Relaxed structures from a DFT study of interstitial H near the interface of SiO2 on Si(001) (model 3)

They can include metastable forms and reference structures, such as a clean host or a free molecule. Learned potentials proposed many of the starting structures, and made any amorphous part.

A periodic cell (H7O69Si133, charge +1), relaxed in HSE06:
209
Lattice="10.8886 0 0 0 10.8886 0 0.5359 0.1607 30.0152" pbc="T T T"
O 2.826 8.203 0.162
O 8.326 2.724 0.267
Si 1.672 7.114 0.622
Si 3.942 9.326 0.644
Si 1.304 1.292 0.736
Si 4.411 4.129 0.657
Si 7.259 1.582 0.794
Si 9.444 3.792 0.843
Si 7.471 7.394 0.801
Si 9.154 9.118 0.769
Si 2.837 5.435 1.869
Si 2.838 0.036 1.991
Si 8.338 5.531 1.99
Si 0.103 8.218 1.983
Si 5.59 8.226 1.959
Si 5.679 2.78 2.071
Si 8.31 10.862 2.113
Si 0.062 2.637 2.18
Si 4.235 1.393 3.343
Si 1.504 4.102 3.332
Si 4.236 6.782 3.28
Si 6.991 4.176 3.41
Si 9.729 6.803 3.391
Si 1.465 9.574 3.364
Si 6.852 9.581 3.421
Si 9.646 1.285 3.525
Si 2.863 8.165 4.649
Si 2.866 2.75 4.701
Si 0.177 5.445 4.746
Si 5.569 5.482 4.732
Si 8.29 8.18 4.696
Si 5.542 0.053 4.776
Si 8.302 2.75 4.763
Si 0.154 10.861 4.823
Si 1.513 1.388 6.096
Si 6.927 1.405 6.114
Si 4.22 4.106 6.081
Si 9.691 4.087 6.101
Si 1.532 6.825 6.074
Si 6.941 6.836 6.087
Si 4.185 9.53 6.069
Si 9.639 9.508 6.113
Si 8.308 5.452 7.427
Si 0.139 8.155 7.435
Si 5.568 8.196 7.437
Si 2.848 10.895 7.442
Si 0.147 2.726 7.465
Si 5.573 2.759 7.455
Si 2.872 5.467 7.45
Si 8.294 10.909 7.452
Si 4.209 1.383 8.78
Si 9.66 1.37 8.826
Si 1.513 4.09 8.803
Si 6.953 4.105 8.807
Si 4.229 6.83 8.82
Si 9.675 6.794 8.79
Si 1.48 9.533 8.796
Si 6.918 9.559 8.805
Si 11.032 5.433 10.149
Si 8.293 8.16 10.11
Si 5.552 10.939 10.149
Si 2.878 2.735 10.16
Si 8.295 2.739 10.184
Si 5.603 5.463 10.165
Si 2.845 8.193 10.167
Si 11.023 10.884 10.169
Si 1.523 1.359 11.504
Si 6.883 1.404 11.536
Si 4.25 4.096 11.523
Si 9.682 4.095 11.533
Si 1.506 6.78 11.507
Si 6.966 6.822 11.52
Si 9.629 9.502 11.479
Si 4.193 9.596 11.512
Si 11.065 2.713 12.843
Si 10.964 8.097 12.815
Si 5.58 8.226 12.799
Si 8.221 10.847 12.793
Si 2.911 5.455 12.875
Si 8.324 5.46 12.901
Si 2.853 10.931 12.936
Si 5.564 2.779 12.968
Si 9.608 1.316 14.049
Si 1.432 9.445 14.117
Si 1.569 4.056 14.207
Si 4.277 6.898 14.188
Si 6.887 9.529 14.233
Si 6.972 4.161 14.318
Si 9.667 6.795 14.306
Si 4.202 1.419 14.365
Si 10.881 10.755 15.376
Si 8.384 2.68 15.499
Si 2.81 8.177 15.508
Si 11.106 5.392 15.557
Si 5.754 5.748 15.624
Si 8.264 8.196 15.615
Si 5.59 10.914 15.65
Si 3.041 2.976 15.746
O 1.052 0.871 16.122
Si 10.106 3.657 16.751
Si 7.275 1.16 16.893
Si 4.209 4.632 16.855
Si 1.782 6.557 16.87
Si 4.008 9.643 16.857
Si 9.393 9.758 16.885
Si 0.816 2.021 17.232
O 2.33 2.612 17.237
Si 6.911 7.121 17.213
O 3.011 5.617 17.417
O 8.342 10.911 17.419
H 3.121 10.558 17.627
O 5.012 4.032 18.148
H 9.682 4.058 18.107
O 6.754 2.014 18.191
O 1.041 7.178 18.186
O 9.975 8.987 18.22
Si 5.388 8.534 18.325
O 11.202 1.257 18.571
Si 6.298 3.402 18.871
Si 10.603 7.677 18.939
O 7.534 4.463 18.963
O 9.526 6.452 19.012
Si 7.951 6.035 19.102
O 5.996 9.772 19.246
O 4.752 7.5 19.486
Si 10.92 1.221 20.146
O 5.825 3.074 20.372
O 11.061 8.119 20.431
O 9.335 1.147 20.517
O 0.659 2.572 20.748
O 7.606 6.381 20.703
Si 5.689 10.358 20.718
O 0.712 10.758 20.745
O 4.678 0.722 20.791
Si 4.498 7.682 21.046
O 3.265 2.904 21.056
Si 4.73 2.279 21.234
Si 10.955 9.418 21.385
O 7.063 10.833 21.38
O 1.621 4.886 21.545
O 3.019 7.218 21.465
O 4.975 9.127 21.547
Si 8.618 0.218 21.64
Si 1.798 3.254 21.639
O 9.381 9.683 21.665
O 5.415 6.555 21.974
Si 7.057 6.067 22.17
Si 2.306 6.071 22.367
H 4.723 5.986 22.52
O 6.954 4.53 22.626
O 5.235 2.475 22.766
O 0.822 9.129 22.778
O 8.756 0.934 23.069
O 1.581 2.702 23.132
O 3.612 5.396 23.142
O 7.648 6.952 23.368
O 1.373 6.692 23.496
Si 6.214 3.442 23.609
H 1.98 3.128 23.893
Si 0.644 8.066 23.974
O 9.988 7.716 24.173
O 7.245 2.553 24.446
Si 8.12 1.189 24.521
O 5.336 4.314 24.655
Si 3.95 5.113 24.738
Si 8.567 7.221 24.703
O 7.191 10.808 24.939
O 2.716 4.234 25.279
O 1.281 8.611 25.327
O 4.112 6.555 25.396
O 9.345 1.432 25.535
O 8.722 5.826 25.511
O 7.957 8.383 25.648
O 5.447 8.831 25.761
H 2.799 10.573 25.814
Si 6.887 9.571 25.951
O 0.765 2.706 26.169
Si 2.115 9.44 26.447
Si 4.557 7.679 26.489
Si 2.034 3.587 26.623
Si 10.165 2.244 26.661
O 9.356 3.621 26.967
Si 8.981 5.201 26.994
O 3.226 8.399 27.048
O 3.155 2.659 27.301
O 5.309 4.188 27.427
O 6.931 10.203 27.44
O 1.641 4.805 27.585
O 5.406 6.863 27.6
O 1.097 9.989 27.569
O 10.205 6.036 27.672
O 5.385 1.472 27.764
O 7.616 5.393 27.821
O 10.361 1.206 27.888
Si 4.588 2.851 28.026
Si 6.042 5.465 28.139
Si 6.156 0.251 28.521
Si 0.585 5.542 28.568
Si 11.025 10.785 28.602
O 9.924 9.757 29.202
O 1.389 6.727 29.305
O 5.103 10.206 29.316
H 7.727 7.312 29.382
O 7.219 0.943 29.503
O 4.404 3.159 29.599
O 10.897 4.462 29.604
O 5.804 5.353 29.735
H 2.39 2.371 29.752
O 0.96 0.36 29.9

A periodic cell (H7O69Si133, net moment 1 μB), relaxed in HSE06:
209
Lattice="10.8886 0 0 0 10.8886 0 0.5359 0.1607 30.0152" pbc="T T T"
O 2.821 8.184 0.188
O 8.316 2.707 0.284
Si 4.409 4.107 0.648
Si 1.668 7.093 0.636
Si 1.292 1.28 0.733
Si 3.936 9.308 0.659
Si 7.25 1.562 0.804
Si 7.464 7.38 0.807
Si 9.152 9.104 0.773
Si 9.432 3.774 0.863
Si 2.833 5.409 1.872
Si 2.824 0.023 1.995
Si 8.325 5.517 2.001
Si 0.097 8.201 1.993
Si 5.583 8.207 1.971
Si 5.672 2.767 2.078
Si 8.304 10.844 2.122
Si 0.049 2.612 2.192
Si 4.223 1.381 3.346
Si 1.494 4.083 3.336
Si 4.226 6.761 3.286
Si 6.979 4.162 3.419
Si 9.718 6.789 3.399
Si 1.455 9.561 3.371
Si 6.844 9.566 3.43
Si 9.634 1.266 3.539
Si 2.856 2.736 4.707
Si 0.168 5.429 4.749
Si 5.559 5.468 4.741
Si 2.854 8.149 4.653
Si 8.28 8.166 4.705
Si 5.531 0.041 4.779
Si 8.291 2.736 4.772
Si 0.145 10.845 4.833
Si 1.502 1.375 6.103
Si 6.914 1.392 6.12
Si 4.207 4.093 6.088
Si 9.681 4.075 6.107
Si 1.521 6.812 6.078
Si 6.93 6.823 6.094
Si 4.174 9.516 6.073
Si 9.628 9.494 6.122
Si 8.298 5.44 7.433
Si 11.017 8.142 7.441
Si 5.557 8.185 7.443
Si 2.837 10.883 7.447
Si 0.136 2.715 7.471
Si 5.56 2.747 7.461
Si 2.86 5.455 7.455
Si 8.282 10.898 7.457
Si 4.196 1.372 8.785
Si 9.647 1.36 8.83
Si 1.501 4.081 8.808
Si 6.941 4.094 8.812
Si 4.216 6.82 8.824
Si 9.664 6.784 8.795
Si 1.467 9.523 8.8
Si 6.906 9.55 8.81
Si 8.281 8.151 10.113
Si 2.865 2.725 10.164
Si 8.282 2.73 10.188
Si 11.02 5.424 10.154
Si 5.591 5.454 10.169
Si 2.833 8.184 10.17
Si 5.541 10.931 10.153
Si 11.01 10.875 10.172
Si 1.509 1.353 11.507
Si 6.87 1.397 11.541
Si 4.238 4.087 11.526
Si 9.667 4.089 11.536
Si 1.493 6.773 11.511
Si 6.954 6.815 11.523
Si 9.615 9.494 11.482
Si 4.18 9.589 11.513
Si 11.048 2.708 12.844
Si 10.949 8.09 12.818
Si 5.568 8.222 12.799
Si 8.207 10.839 12.798
Si 2.901 5.449 12.876
Si 8.312 5.453 12.905
Si 2.841 10.925 12.936
Si 5.552 2.773 12.974
Si 9.591 1.314 14.052
Si 1.419 9.44 14.114
Si 1.551 4.054 14.205
Si 4.27 6.891 14.186
Si 6.873 9.523 14.238
Si 6.956 4.161 14.325
Si 9.649 6.794 14.311
Si 4.189 1.409 14.367
Si 10.867 10.751 15.372
Si 8.365 2.675 15.504
Si 2.803 8.173 15.498
Si 11.092 5.391 15.558
Si 5.752 5.759 15.631
Si 8.239 8.186 15.621
Si 3.025 2.972 15.738
Si 5.57 10.9 15.657
O 1.038 0.864 16.118
Si 10.096 3.652 16.745
Si 4.2 4.628 16.839
Si 7.253 1.153 16.901
Si 1.776 6.559 16.863
Si 3.993 9.624 16.866
Si 9.378 9.752 16.875
Si 0.801 2.016 17.229
O 2.316 2.608 17.225
Si 6.898 7.124 17.238
O 2.998 5.609 17.396
O 8.332 10.908 17.404
H 3.086 10.554 17.591
O 5.004 4.007 18.109
H 9.687 4.047 18.104
O 6.738 2.002 18.196
O 1.05 7.203 18.168
O 9.974 8.987 18.196
Si 5.365 8.529 18.36
O 11.165 1.269 18.562
Si 6.294 3.408 18.858
O 7.54 4.454 18.882
O 9.541 6.441 18.934
Si 10.6 7.676 18.923
Si 7.97 6.016 19.115
O 5.968 9.819 19.202
O 4.776 7.506 19.511
Si 10.895 1.25 20.149
O 5.819 3.136 20.361
O 11.033 8.13 20.412
O 9.31 1.189 20.525
O 4.652 0.804 20.711
O 0.65 2.6 20.721
O 7.708 6.299 20.706
Si 5.627 10.411 20.675
O 0.673 10.773 20.724
O 3.241 2.961 21.025
Si 4.559 7.671 21.113
Si 4.706 2.343 21.212
O 7.015 10.886 21.325
O 1.58 4.955 21.448
Si 10.91 9.432 21.359
O 3.046 7.237 21.464
O 4.862 9.224 21.479
Si 8.569 0.232 21.615
Si 1.775 3.338 21.6
O 9.327 9.694 21.596
O 5.545 6.74 21.984
Si 7.018 6.109 22.164
Si 2.336 6.075 22.333
O 6.941 4.554 22.623
O 5.216 2.496 22.742
O 0.754 9.168 22.763
O 8.712 0.89 23.072
O 1.538 2.808 23.103
O 3.482 5.263 23.134
O 7.777 6.911 23.349
H 6.436 9.098 23.341
O 1.361 6.724 23.435
Si 6.19 3.481 23.584
H 1.968 3.24 23.845
Si 0.672 8.087 23.953
O 10.041 7.752 24.3
O 7.217 2.56 24.419
Si 8.091 1.205 24.518
O 5.317 4.309 24.666
Si 3.925 5.112 24.668
Si 8.6 7.209 24.71
O 7.183 10.835 25.014
O 2.734 4.231 25.336
O 4.094 6.558 25.347
O 1.387 8.675 25.256
O 9.338 1.464 25.509
O 8.743 5.818 25.541
O 7.94 8.358 25.654
O 5.432 8.833 25.801
H 2.871 10.603 25.932
Si 6.886 9.55 25.965
O 0.772 2.689 26.191
Si 4.542 7.642 26.462
Si 2.154 9.436 26.454
Si 2.049 3.567 26.639
Si 10.165 2.235 26.652
O 9.366 3.609 27.003
Si 8.987 5.189 27.011
O 3.222 8.357 27.068
O 3.151 2.62 27.337
O 5.339 4.128 27.443
O 6.945 10.15 27.477
O 1.645 4.761 27.637
O 5.39 6.81 27.574
O 1.085 9.941 27.562
O 10.207 6.018 27.711
O 5.386 1.425 27.773
O 7.622 5.377 27.848
O 10.344 1.17 27.867
Si 4.595 2.807 28.03
Si 6.041 5.431 28.126
Si 6.162 0.211 28.529
Si 0.587 5.515 28.59
Si 11.024 10.761 28.58
O 9.927 9.743 29.214
O 1.385 6.708 29.329
O 5.103 10.182 29.341
H 7.715 7.296 29.391
O 7.213 0.916 29.523
O 4.42 3.115 29.611
O 10.9 4.45 29.647
O 5.787 5.338 29.73
H 2.386 2.386 29.781
O 0.967 0.355 29.874

A periodic cell (H7O69Si133, charge -1), relaxed in HSE06:
209
Lattice="10.8886 0 0 0 10.8886 0 0.5359 0.1607 30.0152" pbc="T T T"
O 2.809 8.197 0.171
O 8.305 2.723 0.279
Si 4.401 4.142 0.647
Si 1.647 7.111 0.613
Si 3.927 9.322 0.636
Si 1.284 1.299 0.72
Si 7.235 1.579 0.792
Si 7.463 7.399 0.797
Si 9.15 9.131 0.756
Si 9.419 3.792 0.853
Si 2.816 5.431 1.865
Si 2.818 0.036 1.981
Si 8.32 5.535 1.998
Si 0.09 8.221 1.983
Si 5.576 8.222 1.957
Si 5.667 2.793 2.071
Si 8.294 10.862 2.112
Si 0.038 2.626 2.182
Si 4.221 1.394 3.335
Si 1.488 4.094 3.33
Si 4.222 6.776 3.278
Si 6.98 4.175 3.42
Si 9.719 6.803 3.394
Si 1.456 9.573 3.365
Si 6.841 9.575 3.421
Si 9.629 1.279 3.532
Si 2.855 2.746 4.701
Si 0.168 5.441 4.747
Si 5.555 5.479 4.738
Si 2.856 8.162 4.653
Si 8.28 8.177 4.701
Si 5.531 0.053 4.772
Si 8.293 2.748 4.773
Si 0.144 10.856 4.827
Si 1.505 1.383 6.1
Si 6.917 1.399 6.12
Si 4.21 4.099 6.087
Si 9.686 4.083 6.109
Si 1.525 6.819 6.079
Si 6.933 6.831 6.092
Si 4.18 9.527 6.074
Si 9.632 9.502 6.12
Si 8.301 5.448 7.435
Si 0.133 8.149 7.443
Si 5.565 8.193 7.446
Si 2.841 10.891 7.447
Si 0.144 2.722 7.473
Si 5.565 2.753 7.463
Si 2.866 5.461 7.459
Si 8.289 10.904 7.46
Si 4.204 1.375 8.79
Si 9.658 1.363 8.834
Si 1.512 4.082 8.816
Si 6.949 4.098 8.816
Si 4.227 6.823 8.828
Si 9.672 6.787 8.8
Si 1.477 9.527 8.804
Si 6.919 9.552 8.818
Si 8.296 8.153 10.128
Si 2.88 2.729 10.177
Si 8.295 2.734 10.192
Si 11.03 5.426 10.161
Si 5.602 5.457 10.178
Si 2.845 8.186 10.176
Si 5.548 10.929 10.158
Si 11.023 10.878 10.181
Si 1.528 1.349 11.52
Si 6.881 1.398 11.539
Si 4.254 4.091 11.544
Si 9.681 4.087 11.547
Si 1.509 6.772 11.518
Si 6.966 6.814 11.538
Si 9.639 9.491 11.498
Si 4.197 9.581 11.527
Si 10.981 8.086 12.839
Si 5.578 8.211 12.825
Si 8.211 10.834 12.793
Si 11.07 2.706 12.854
Si 2.916 5.458 12.895
Si 8.326 5.452 12.92
Si 5.575 2.77 12.984
Si 2.861 10.916 12.952
Si 9.603 1.301 14.037
Si 1.466 9.416 14.149
Si 1.576 4.054 14.221
Si 4.284 6.885 14.231
Si 6.895 9.515 14.248
Si 6.975 4.156 14.344
Si 9.67 6.79 14.324
Si 4.222 1.397 14.377
Si 10.891 10.746 15.356
Si 8.402 2.667 15.5
Si 11.115 5.393 15.576
Si 2.86 8.19 15.581
Si 8.265 8.186 15.633
Si 3.072 2.971 15.742
Si 5.772 5.748 15.668
Si 5.6 10.889 15.674
O 1.066 0.925 16
Si 10.123 3.643 16.761
Si 7.287 1.151 16.896
Si 4.226 4.614 16.895
Si 1.791 6.558 16.905
Si 9.415 9.754 16.885
Si 4.07 9.643 16.97
Si 0.84 1.999 17.193
O 2.354 2.587 17.213
Si 6.905 7.139 17.243
O 2.992 5.572 17.407
O 8.367 10.91 17.397
H 3.124 10.608 17.591
O 6.749 2.029 18.141
H 9.682 4.024 18.113
O 4.998 3.991 18.176
O 1.043 7.163 18.213
O 10.002 8.961 18.185
O 0.339 1.149 18.463
Si 5.411 8.498 18.492
Si 6.304 3.378 18.906
O 7.527 4.455 18.913
O 9.517 6.411 18.924
Si 10.578 7.643 18.945
Si 7.939 6.021 19.126
O 4.736 7.304 19.401
O 6.108 9.581 19.465
Si 11.039 1.178 20.07
O 5.891 3.034 20.398
O 9.502 1.325 20.508
O 10.929 8.078 20.453
O 0.941 2.47 20.556
O 0.729 10.666 20.638
O 7.657 6.36 20.699
O 7.109 0.397 20.892
O 4.689 0.677 21.003
Si 4.368 7.6 20.977
Si 5.717 10.24 21.001
O 3.411 2.978 21.127
O 4.34 9.166 21.183
Si 4.83 2.231 21.318
O 2.91 6.959 21.265
Si 10.849 9.43 21.343
Si 8.565 0.394 21.466
O 9.293 9.818 21.526
Si 1.898 3.169 21.626
O 1.495 4.748 21.624
O 5.446 6.824 21.933
Si 6.917 6.216 22.142
H 6.288 9.644 22.247
Si 2.288 5.952 22.335
O 6.905 4.665 22.636
O 5.329 2.503 22.84
O 0.667 9.161 22.764
O 8.652 0.975 22.986
O 1.609 2.481 23.062
O 3.497 5.256 23.154
O 7.663 7.027 23.344
O 1.368 6.712 23.419
Si 6.246 3.56 23.625
H 1.942 2.915 23.848
Si 0.638 8.054 23.924
O 10.017 7.67 24.27
Si 8.098 1.264 24.45
O 7.318 2.686 24.468
O 5.351 4.364 24.718
Si 3.939 5.128 24.68
Si 8.539 7.251 24.678
O 7.165 10.906 24.964
O 1.33 8.635 25.253
O 2.76 4.236 25.358
O 4.072 6.584 25.354
O 9.369 1.447 25.452
O 8.631 5.861 25.535
O 7.96 8.444 25.625
O 5.443 8.866 25.751
H 2.798 10.615 25.828
Si 6.881 9.62 25.907
O 0.765 2.715 26.166
Si 4.546 7.689 26.428
Si 2.12 9.447 26.397
Si 10.151 2.248 26.599
Si 2.036 3.59 26.636
O 9.343 3.623 26.943
Si 8.938 5.199 26.974
O 3.231 8.422 27.033
O 3.106 2.637 27.38
O 6.923 10.206 27.435
O 5.278 4.172 27.455
O 1.077 9.967 27.532
O 1.614 4.787 27.626
O 5.394 6.861 27.556
O 10.164 6.024 27.682
O 10.33 1.198 27.837
O 5.361 1.464 27.779
O 7.594 5.358 27.86
Si 4.561 2.839 28.041
Si 6.011 5.469 28.115
Si 6.147 0.241 28.505
Si 11.018 10.792 28.544
Si 0.548 5.54 28.564
O 9.928 9.774 29.201
O 1.346 6.733 29.314
O 5.1 10.198 29.324
H 7.721 7.302 29.383
O 7.198 0.932 29.515
O 4.416 3.135 29.629
O 10.874 4.478 29.635
O 5.753 5.386 29.725
O 0.968 0.39 29.837
H 2.388 2.425 29.798
